Ru2Hf2C3 (C2/m)

Ru2Hf2C3 was derived from Cr2Hf2C3 (C2/m; itself a constructed crystal) by replacing Cr by Ru.

We optimised the atoms and lattice with plane-wave r2SCAN in VASP, keeping the symmetry. For comparison we relaxed it with PBEsol (GPAW) and the machine-learned potential PET-OMat-S.

Computing times, on virtual CPUs of a shared Intel Xeon server
Method | k-points | One run
r2SCAN (VASP) | 12×12×7 | not given
r2SCAN (GPAW) | 12×12×7 | 5.6 min on 8 CPUs
PBEsol (GPAW) | 12×12×7 | 2.5 min on 8 CPUs
PET-OMat-S | n/a | under 1 s on 1 CPU
One run is the wall time to compute the 7-atom cell from scratch, at fixed geometry with those k-points, plus any analysis of its bands, orbitals and charges, which differs between methods.

The formation energy's elemental references include diamond-cubic C. The density of states is a broadened average over interpolated bands, and can be 20% or more from the value at the Fermi level itself.

The crystal is monoclinic (C2/m). Its primitive cell in extended XYZ format, in Å:
7
Lattice="5.3077 -1.6155 0.0575 5.3077 1.6155 0.0575 -1.736 0 5.0499" pbc="T T T"
C 0 0 0
C 1.285 0 3.787
C 7.595 0 1.378
Ru 1.074 0 1.744
Ru 7.805 0 3.421
Hf 3.849 0 0.833
Hf 5.031 0 4.332

At 0 K, PET-OMat-S finds no imaginary vibration in a supercell of 56 atoms.

Property | r2SCAN | PBEsol | PET-OMat-S
Formation energy (eV/atom) | −0.494 | −0.406 | −0.400
Volume per atom (Å³) | 12.42 | 12.25 | 12.56
Bulk modulus (GPa) | n/a | n/a | 199
Density of states at E_F (states/eV per atom) | 0.49 | 0.51 | n/a

It has no band gap in r2SCAN, and the states at the Fermi level are mainly Ru d and Hf d.